Trigonal Cs3K3P2 from first principles

Cs3K3P2 was modelled from Cs3Na3As2 (R-3m; itself a constructed crystal) by replacing Na by K, then replacing As by P.

r2SCAN: meta-GGA DFT (VASP), gave the structure
PBEsol: plane-wave DFT (Quantum ESPRESSO), relaxed for itself
MACE-MPA-0: machine-learned potential, relaxed for itself

Computing times, on virtual CPUs of a shared AMD EPYC server
Method | k-points | One run
r2SCAN (VASP) | 5×5×5 | not given
PBEsol (Quantum ESPRESSO) | 5×5×5 | 4.4 min on 8 CPUs
HSE06 (VASP) | 2×2×2 | not given
MACE-MPA-0 | n/a | under 1 s on 1 CPU
One run is the wall time to compute the 8-atom cell from scratch, at fixed geometry with those k-points, plus any analysis of its bands, orbitals and charges, which differs between methods. Semilocal runs correct the energies, forces and stresses of HSE06 (VASP) for a coarse k-mesh, and a single run's time leaves them out.

A machine-learned potential finds that this structure, once disturbed, distorts and gains at least 105 meV per atom. The formation energy's elemental references include orthorhombic P.

The crystal is trigonal (R-3m). Its primitive cell in JSON:
{"lattice_angstrom": [[-7.0942, 0.0, 0.0], [3.5471, -6.1437, 0.0], [3.5471, 2.0479, 9.0402]], "species": ["K", "K", "K", "P", "P", "Cs", "Cs", "Cs"], "fractional": [[0.5, 0.5, 0.5], [0.0, 0.0, 0.5], [0.5, 0.0, 0.5], [0.5117, 0.2558, 0.7675], [0.4883, 0.7442, 0.2325], [0.0, 0.0, 0.0], [0.7653, 0.3826, 0.1479], [0.2347, 0.6174, 0.8521]]}

At 0 K, SG4 in the program VASP finds it unstable, with imaginary vibration at the zone centre (down to 64i cm⁻¹).

Property | Method and value
Formation energy (eV/atom) | r2SCAN gives −0.145, PBEsol gives −0.053, MACE-MPA-0 gives −0.042
Volume per atom (Å³) | r2SCAN gives 49.25, PBEsol gives 46.75, MACE-MPA-0 gives 51.89
Bulk modulus (GPa) | MACE-MPA-0 gives 8
Highest TO phonon at Γ (cm⁻¹) | MACE-MPA-0 gives 208

It has no band gap in r2SCAN. The hybrid LC-ωPBE in the program VASP has no result, as it failed a test of convergence.